Relaxed structures: amorphous Sb6Ag5Se89

A learned potential made each cell by melting and quenching, and DFT then relaxed it at 0 K.

A cell of the glass, with its volume free (Ag5Sb7Se92), relaxed in r2SCAN+rVV10:
104
Lattice="14.4851 0 0 0 14.4851 0 0 0 14.4851" pbc="T T T"
Se 9.989 7.378 0.337
Se 8.172 8.89 0.382
Se 14.438 3.841 0.458
Se 2.871 10.05 0.457
Se 5.356 13.072 0.733
Se 11.535 4.229 0.938
Se 13.832 9.625 1.06
Se 5.864 1.712 1.403
Se 12.343 0.453 1.563
Se 6.082 4.053 1.632
Se 9.413 3.879 1.734
Sb 11.293 9.245 1.654
Se 10.897 13.064 1.753
Se 1.887 12.975 1.948
Se 7.311 12.781 2.021
Sb 8.293 0.793 2.174
Se 4.546 7.88 2.292
Se 2.893 4.21 2.553
Se 5.59 9.958 2.655
Ag 1.45 10.521 2.764
Sb 7.699 8.488 3.033
Se 0.761 5.108 3.267
Se 11.885 1.78 3.407
Se 2.268 0.269 3.485
Se 12.078 7.47 3.52
Se 1.16 7.99 3.497
Se 9.35 5.266 3.763
Se 9.267 10.463 3.883
Se 13.153 11.912 4.247
Se 3.297 7.583 4.301
Se 4.045 3.544 4.462
Se 6.556 0.19 5.038
Se 7.806 4.115 5.037
Se 5.688 5.273 4.958
Se 13.352 0.885 5.069
Se 0.836 11.143 5.179
Se 0.343 4.184 5.399
Se 3.143 13.955 5.498
Sb 11.151 8.659 5.632
Se 8.549 13.52 5.648
Se 7.924 11.242 5.775
Se 7.043 8.286 5.977
Se 4.156 10.182 6.017
Se 11.823 12.107 6.076
Se 0.037 9.144 6.206
Se 9.094 7.222 6.45
Se 12.052 0.03 6.726
Se 6.471 1.788 6.771
Se 11.878 4.663 6.768
Se 1.185 5.74 6.87
Se 1.323 13.783 6.962
Ag 5.242 6.513 7.341
Se 12.413 6.907 7.292
Se 5.162 11.861 7.424
Se 1.472 1.589 7.758
Se 3.145 4.639 7.784
Se 3.654 8.666 7.821
Se 10.015 3.981 8.004
Se 4.807 1.19 8.313
Se 13.856 10.122 8.283
Sb 5.784 9.824 9.008
Se 6.981 5.621 9.106
Se 9.976 13.092 9.061
Se 14.157 1.616 9.154
Se 9.341 9.478 9.235
Se 0.596 8.594 9.664
Se 2.992 5.904 9.775
Se 5.858 14.195 9.781
Se 10.786 2.959 10.019
Se 8.467 11.577 10.05
Se 13.772 4.553 10.156
Ag 7.235 3.431 10.348
Se 11.85 12.93 10.447
Se 2.623 14.323 10.688
Se 12.183 6.411 10.755
Se 0.302 14.368 10.765
Se 7.472 0.988 10.944
Se 6.861 7.168 10.864
Se 9.055 8.065 11.049
Se 4.151 10.388 10.994
Se 1.328 4.838 11.157
Se 13.584 8.202 11.392
Se 9.73 3.952 11.84
Se 3.341 1.649 12.025
Se 0.446 11.243 12.253
Se 11.343 14.316 12.297
Se 3.669 7.499 12.534
Se 5.929 10.559 12.528
Se 5.348 4.289 12.665
Se 6.069 12.887 12.983
Se 14.355 2.311 13.074
Ag 11.602 5.358 13.088
Ag 6.437 1.53 13.25
Se 11.155 10.628 13.343
Se 2.244 11.969 13.518
Se 3.576 5.388 13.699
Se 1.831 8.339 13.737
Sb 9.627 12.969 13.803
Se 13.971 5.884 14.047
Se 3.114 0.972 14.234
Se 9.08 1.159 14.241
Se 7.173 4.741 14.168
Sb 13.226 11.828 14.211
Se 0.711 0.637 14.448

A cell of the glass, with its volume free (Ag5Sb5Se88), relaxed in r2SCAN+rVV10:
98
Lattice="14.3254 0 0 0 14.3254 0 0 0 14.3254" pbc="T T T"
Sb 7.96 5.621 0.203
Se 3.244 1.624 0.553
Se 13.745 12.059 0.775
Se 5.697 1.907 0.92
Se 14.275 8.125 1.134
Se 3.799 10.012 1.063
Se 8.834 3.471 1.423
Se 11.954 2.371 1.559
Se 14.041 1.278 1.652
Se 3.34 6.261 1.725
Se 2.558 14.141 1.807
Se 6.417 0.17 2.188
Ag 4.571 12.483 2.383
Se 6.895 11.037 2.525
Se 5.482 5.756 2.586
Se 13.08 6.656 2.573
Se 7.764 8.846 2.637
Se 9.726 13.261 2.586
Se 1.883 4.658 2.793
Se 11.71 10.121 3.042
Se 2.846 9.275 3.107
Se 11.768 12.444 3.369
Se 10.941 1.767 3.625
Se 8.33 4.23 3.618
Se 0.327 2.108 3.816
Se 6.36 7.49 3.947
Se 0.846 12.322 3.927
Se 0.496 6.088 4.043
Se 4.237 2.498 4.073
Se 10.229 5.352 4.291
Sb 2.373 0.593 4.38
Se 2.889 11.217 4.435
Se 8.303 12.77 4.426
Se 5.842 0.87 4.519
Se 11.655 3.519 5.006
Se 10.89 9.332 5.1
Se 6.393 10.163 5.759
Se 3.219 7.125 5.89
Se 9.316 0.018 6.118
Ag 13.726 12.655 6.117
Se 0.245 9.296 6.332
Se 5.653 4.074 6.403
Se 12.745 6.109 6.63
Se 12.424 10.287 6.588
Se 13.055 0.821 6.763
Se 2.226 5.25 6.894
Se 0.811 1.898 7.121
Se 7.43 5.424 7.127
Se 6.617 12.075 7.065
Se 6.133 8.534 7.446
Se 4.451 0.584 7.491
Se 9.122 3.814 7.481
Se 4.307 12.59 7.566
Ag 13.83 4.109 7.739
Se 3.794 8.541 7.687
Se 10.267 12.888 7.689
Se 10.917 6.801 7.895
Se 3.984 4.16 8.074
Se 1.084 12.298 8.237
Se 0.619 8.359 8.414
Sb 11.668 1.145 9.027
Ag 1.571 0.339 9.223
Se 5.411 1.203 9.557
Se 8.854 13.052 9.619
Se 9.807 4.161 9.68
Sb 1.56 10.397 9.839
Se 8.019 10.877 9.928
Se 11.43 7.723 10
Se 11.955 10.104 9.957
Se 12.855 3.261 10.101
Se 8.494 2.262 10.412
Se 13.03 13.814 10.525
Se 3.185 7.189 10.613
Se 6.414 7.637 10.642
Se 3.665 0.627 11.028
Se 0.534 2.185 10.99
Se 1.929 4.075 11.082
Ag 8.949 7.623 11.09
Se 13.717 10.417 11.417
Se 4.1 12.659 11.411
Se 9.334 10.289 11.824
Se 12.448 0.398 12.66
Se 8.033 2.397 12.67
Se 6.549 4.262 12.806
Se 9.978 5.822 12.798
Se 3.533 7.26 12.797
Se 5.971 7.836 12.847
Sb 13.614 7.059 13.176
Se 1.675 4.535 13.426
Se 7.359 12.922 13.366
Se 1.166 12.135 13.511
Se 2.166 9.986 13.636
Se 5.035 12.751 13.553
Se 10.743 13.45 13.559
Se 13.708 4.535 13.798
Se 7.988 10.694 13.778
Se 11.817 11.352 13.996
Se 11.188 7.449 14.066

A cell of the glass, with its volume free (Ag5Sb7Se91), relaxed in r2SCAN+rVV10:
103
Lattice="14.4772 0 0 0 14.4772 0 0 0 14.4772" pbc="T T T"
Se 3.583 6.143 0.037
Se 1.904 13.996 0.148
Se 8.224 2.226 0.336
Se 5.894 6.458 0.308
Se 10.328 12.718 0.275
Se 12.106 14.312 0.512
Se 13.696 11.308 0.644
Se 11.283 2.017 0.917
Se 11.07 5.206 0.957
Se 2.193 9.062 1.134
Se 4.596 11.522 1.131
Se 5.983 13.457 1.235
Sb 0.502 4.76 1.366
Se 6.199 9.794 1.444
Se 0.625 12.985 1.779
Se 9.185 8.188 1.866
Se 9.24 5.789 2.217
Se 14.317 2.319 2.276
Se 12.879 5.982 2.335
Se 10.176 11.583 2.273
Se 12.51 10.572 2.461
Se 4.707 4.325 2.762
Se 1.944 1.622 3.039
Se 10.414 1.704 3.215
Se 1.095 8.898 3.238
Se 3.538 6.165 3.598
Sb 11.792 13.836 3.843
Se 1.343 5.371 3.915
Se 4.256 12.799 4.127
Se 1.147 10.9 4.436
Se 7.803 3.363 4.596
Se 5.52 3.132 4.653
Se 11.267 3.311 4.654
Se 8.538 9.761 4.878
Se 8.057 13.371 5.009
Se 2.259 2.604 5.197
Se 3.382 10.902 5.224
Se 13.811 0.198 5.26
Se 10.839 9.861 5.271
Se 13.288 7.015 5.574
Se 8.262 5.533 5.711
Se 10.189 13.863 5.943
Se 4.734 14.312 5.865
Se 5.299 7.664 6.159
Se 7.568 11.427 6.224
Se 11.171 7.609 6.315
Se 2.687 0.742 6.574
Ag 10.495 2.026 6.801
Ag 10.362 4.894 7.038
Se 6.317 5.731 7.04
Se 13.91 3.386 7.106
Se 13.025 11.894 7.098
Se 1.935 8.455 7.198
Se 13.227 1.055 7.402
Se 0.169 6.945 7.534
Se 0.803 12.316 7.773
Se 5.565 9.21 7.93
Se 6.686 0.625 8.397
Se 12.43 4.615 8.423
Se 1.48 10.237 8.716
Se 12.553 10.292 8.798
Se 10.226 10.521 8.888
Se 4.305 12.585 9
Se 7.079 2.823 9.084
Se 2.858 4.001 9.068
Sb 4.307 7.273 9.294
Se 10.094 1.741 9.381
Se 1.149 2.467 9.39
Se 9.925 12.809 9.374
Se 4.605 0.315 9.579
Se 9.266 5.308 9.944
Se 8.215 7.381 10.223
Se 12.244 1.889 10.277
Ag 1.034 13.04 10.309
Ag 2.144 5.794 10.704
Se 12.343 7.007 10.69
Se 7.154 10.683 10.798
Se 4.813 11.024 10.774
Se 12.924 14.079 10.948
Se 6.15 6.765 11.133
Se 1.878 0.925 11.167
Se 6.775 2.748 11.426
Se 3.168 8.131 11.509
Se 10.902 13.059 11.493
Sb 0.671 9.136 11.691
Se 14.165 6.041 11.875
Se 12.013 9.103 11.898
Se 10 4.782 12.122
Se 7.411 14.048 12.069
Sb 9.234 2.259 12.313
Se 1.239 11.517 12.424
Se 3.308 4.497 12.843
Se 7.76 11.81 12.757
Se 13.566 4.096 13.145
Ag 3.738 11.571 13.147
Sb 0.535 1.56 13.408
Sb 5.241 0.058 13.475
Se 6.197 8.591 13.849
Se 0.654 7.997 14.132
Se 9.351 8.422 14.058
Se 11.799 8.548 14.1
Se 2.716 2.693 14.328
Se 5.916 2.41 14.432

A cell of the glass, with its volume free (Ag5Sb5Se88), relaxed in r2SCAN+rVV10:
98
Lattice="14.1703 0 0 0 14.1703 0 0 0 14.1703" pbc="T T T"
Se 7.075 13.741 0.086
Se 11.705 9.308 0.285
Sb 2.269 1.125 0.66
Se 11.671 2.283 0.844
Se 5.916 2.972 0.835
Se 12.3 6.102 0.896
Se 5.607 12.124 0.914
Se 1.725 10.664 1.186
Se 9.088 13.545 1.345
Se 13.254 3.967 1.507
Se 5.018 5.007 1.599
Se 6.931 8.134 1.712
Ag 10.055 6.111 2.025
Ag 12.657 14.164 2.009
Sb 1.94 8.166 2.224
Se 0.35 12.036 2.508
Se 11.7 9.96 2.561
Se 4.272 13.216 2.561
Se 0.696 1.49 2.703
Se 6.562 1.888 2.863
Se 8.116 9.733 2.85
Se 8.848 2.153 3.239
Se 3.609 3.944 3.217
Se 1.59 5.139 3.242
Se 8.059 5.713 3.54
Se 4.092 8.149 3.579
Se 10.083 8.583 3.621
Se 11.46 12.891 4.001
Se 13.269 6.988 4.095
Se 11.875 2.234 4.279
Se 2.43 0.956 4.504
Ag 13.476 10.999 4.607
Se 4.898 12.154 4.58
Se 8.943 3.969 4.832
Se 3.069 10.802 5.207
Sb 2.759 6.518 5.401
Se 0.655 8.202 5.39
Se 12.028 5.702 5.632
Se 11.507 0.364 5.653
Se 13.174 3.643 5.811
Sb 6.282 3.548 6.016
Se 6.64 0.889 6.084
Se 6.464 6.612 6.307
Se 1.086 1.031 6.397
Se 6.894 10.185 6.525
Se 4.327 0.626 6.615
Se 12.512 9.978 6.742
Se 10.257 10.508 6.716
Se 0.231 12.98 6.66
Se 8.006 8.21 7.128
Se 2.212 11.811 7.164
Se 3.926 2.865 7.274
Se 1.231 4.739 7.273
Se 3.399 7.991 7.664
Se 9.996 12.618 7.73
Se 4.919 6.286 8.107
Se 5.398 10.637 8.293
Se 7.355 3.308 8.426
Se 10.351 5.154 8.36
Se 0.174 6.397 8.467
Se 9.93 1.655 9.026
Se 10.992 7.344 8.983
Se 13.332 3.281 9.443
Se 8.23 5.214 9.438
Se 12.228 1.208 9.45
Se 0.252 9.691 9.522
Se 6.364 12.191 9.75
Se 9.943 12.184 10.035
Se 4.853 1.475 10.175
Se 1.642 6.29 10.315
Se 3.448 3.456 10.394
Se 12.156 12.32 10.809
Se 12.563 9.96 10.856
Se 8.691 0.831 10.986
Se 9.924 7.583 11.03
Se 2.062 9.772 11.096
Se 5.529 7.766 11.323
Se 7.274 10.841 11.453
Se 1.045 13.916 11.469
Se 3.055 12.746 11.57
Ag 0.112 3.25 11.801
Se 7.397 2.54 11.871
Se 10.733 3.821 11.942
Se 0.106 6.15 12.079
Se 4.522 0.356 12.181
Se 5.409 9.803 12.459
Se 3.751 4.139 12.573
Ag 11.564 6.378 12.553
Se 12.049 1.883 12.733
Se 6.611 6.313 12.906
Sb 0.826 8.707 13.109
Se 8.934 3.668 13.381
Se 9.91 10.559 13.524
Se 0.359 13.837 13.739
Se 1.745 3.522 13.795
Se 10.531 12.809 13.785
Se 8.304 7.545 13.895
Se 3.061 7.819 14.062

A cell of the glass, with its volume free (Ag5Sb7Se91), relaxed in r2SCAN+rVV10:
103
Lattice="14.42 0 0 0 14.42 0 0 0 14.42" pbc="T T T"
Sb 9.695 0.306 0.008
Se 0.96 9.648 0.065
Se 4.56 4.736 0.274
Se 13.852 0.407 0.548
Sb 9.729 10.647 0.596
Se 7.73 2.999 0.797
Se 10.567 5.271 0.921
Se 1.256 13.293 0.851
Se 0.28 6.189 1.114
Se 7.242 12.042 1.13
Se 5.43 2.722 1.16
Se 11.916 9.152 1.195
Se 13.686 10.729 1.246
Se 5.675 6.399 1.493
Se 8.709 8.35 1.491
Se 12.1 13.808 1.721
Se 2.345 8.766 1.78
Se 4.292 10.132 1.775
Se 0.184 2.893 2.325
Se 4.175 13.868 2.464
Se 1.514 4.857 2.614
Se 11.87 5.388 2.872
Se 8.596 3.032 2.987
Se 9.789 12.076 2.979
Se 9.867 8.312 3.496
Se 3.874 11.738 3.488
Se 6.178 0.119 3.62
Se 12.637 3.282 3.569
Se 4.704 6.453 3.603
Se 8.115 5.151 3.878
Se 11.537 11.024 4.132
Se 6.706 9.943 4.261
Sb 1.549 0.57 4.406
Se 3.386 2.476 4.584
Se 6.007 4.813 4.834
Sb 1.029 10.032 4.833
Se 14.153 7.693 4.888
Se 12.903 12.803 4.901
Se 8.041 8.231 5.073
Ag 1.482 5.884 5.298
Se 7.76 11.786 5.309
Se 3.354 9.095 5.398
Se 5.333 0.304 5.736
Se 9.004 0.868 5.723
Se 2.289 12.911 5.906
Se 10.621 5.747 6.211
Se 3.029 4.143 6.271
Se 14.398 1.321 6.354
Se 6.277 12.698 6.882
Se 8.069 2.845 7.003
Se 12.711 5.369 7.17
Se 12.755 12.392 7.226
Sb 13.23 7.992 7.4
Se 0.743 10.167 7.434
Se 9.329 13.83 7.442
Ag 1.024 3.44 7.636
Se 5.687 7.176 7.684
Se 5.974 9.564 7.743
Ag 3.364 10.389 7.689
Sb 1.079 13.924 7.97
Se 11.601 14.319 8.011
Se 9.2 6.015 8.118
Se 3.456 6.899 8.245
Se 3.182 1.14 8.357
Se 9.573 9.804 8.402
Se 8.372 2.233 9.152
Se 10.252 7.72 9.307
Se 10.746 2.729 9.421
Se 4.56 13.906 9.356
Se 7.509 10.103 9.464
Se 13.806 3.556 9.606
Se 4.359 3.886 9.66
Se 0.017 7.428 9.766
Se 3.34 11.989 9.783
Se 14.261 11.198 10.19
Ag 1.775 4.356 10.331
Se 14.051 1.392 10.612
Se 3.553 6.414 10.572
Se 13.157 9.135 10.713
Sb 11.497 0.821 11.091
Se 7.484 5.759 11.116
Se 2.878 8.843 11.058
Se 5.236 2.765 11.498
Se 10.476 11.669 11.547
Se 11.294 5.15 11.733
Se 7.146 13.017 11.929
Se 9.059 4.397 12.126
Se 14.138 12.442 12.138
Se 8.303 0.629 12.161
Se 3.47 1.336 12.172
Se 9.593 9.711 12.479
Se 6.48 9.207 12.673
Se 0.759 3.818 12.852
Se 4.088 8.833 13.039
Se 1.942 13.052 13.015
Se 7.376 7.134 13.113
Se 11.255 2.109 13.418
Se 1.417 5.994 13.469
Se 11.553 6.578 13.605
Ag 3.852 11.376 13.65
Se 11.279 12.681 13.667
Se 2.302 2.361 13.938
Se 5.865 13.098 13.907

A cell of the glass, with its volume free (Ag5Sb5Se87), relaxed in r2SCAN+rVV10:
97
Lattice="14.1885 0 0 0 14.1885 0 0 0 14.1885" pbc="T T T"
Se 11.874 10.57 0.081
Se 4.236 2.34 0.159
Se 8.324 4.199 0.22
Se 2.558 5.538 0.467
Se 5.025 13.59 0.555
Se 7.619 10.249 0.699
Se 4.785 7.921 0.9
Se 13.561 9.512 1.215
Se 2.086 11.367 1.441
Se 10.073 8.725 1.625
Ag 8.208 12.918 1.828
Se 4.372 11.729 1.851
Se 9.955 1.593 2.105
Se 1.485 1.785 2.113
Se 11.52 6.853 2.095
Se 11.987 2.88 2.391
Se 6.44 9.133 2.377
Se 6.345 2.23 2.486
Se 13.554 1.015 2.698
Se 9.797 5.424 2.769
Se 14.075 4.889 3.068
Se 4.914 5.715 3.096
Se 0.915 12.157 3.303
Ag 8.089 7.339 3.383
Se 6.703 4.182 3.732
Se 2.417 2.758 4.076
Se 7.172 12.787 4.145
Se 1.387 10.287 4.737
Sb 6.333 0.926 4.791
Se 12.868 7.623 4.862
Se 9.604 10.053 4.871
Ag 10.664 4.277 4.984
Se 4.561 7.114 4.97
Se 11.937 10.214 4.985
Se 13.133 5.158 5.128
Se 3.36 0.909 5.192
Se 8.829 2.258 5.232
Se 2.291 6.878 5.437
Se 11.239 0.116 5.741
Ag 9.193 12.625 5.872
Se 7.979 6.919 6.156
Se 13.165 12.973 6.156
Se 0.442 0.639 6.324
Se 5.473 10.632 6.667
Se 8.626 9.075 6.8
Se 5.829 4.134 6.879
Se 1.743 11.096 6.878
Se 3.783 12.272 6.988
Se 2.122 5.216 7.13
Se 12.308 8.146 7.122
Se 9.564 5.399 7.196
Ag 3.906 2.246 7.344
Sb 8.108 2.946 7.628
Se 7.048 0.245 7.702
Se 11.809 2.993 8.025
Se 10.628 0.934 8.182
Se 5.071 9.025 8.263
Se 12.829 6.216 8.447
Se 8.997 12.066 8.537
Se 0.734 0.489 8.652
Se 5.884 5.397 8.909
Se 10.9 10.631 9.047
Se 2.05 2.303 9.129
Se 2.505 6.408 9.063
Se 5.242 0.541 9.158
Se 0.245 6.971 9.9
Se 9.189 7.313 10.067
Se 6.558 9.606 10.107
Se 12.866 3.322 10.198
Se 4.608 4.057 10.323
Se 3.019 10.863 10.513
Sb 10.706 12.738 10.539
Se 9.664 1.626 10.645
Se 6.026 2.205 10.736
Sb 9.947 5.034 11.028
Se 13.68 10.327 11.055
Se 11.857 1.594 11.431
Se 3.205 12.969 11.514
Se 5.714 8.04 11.584
Se 9.419 8.996 11.746
Se 1.579 9.626 11.911
Se 7.592 4.621 12.231
Se 2.957 1.92 12.351
Se 8.965 12.056 12.425
Se 12.307 7.525 12.518
Se 5.368 12.93 12.521
Se 1.454 5.078 12.58
Se 13.058 11.953 12.637
Se 0.85 1.417 13.074
Se 13.956 3.684 13.176
Se 4.484 9.3 13.28
Se 10.75 5.853 13.424
Sb 8.509 7.778 13.883
Se 14.068 7.524 13.974
Se 9.163 1.746 14.094
Se 4.646 4.638 14.121
Se 9.932 13.353 14.154
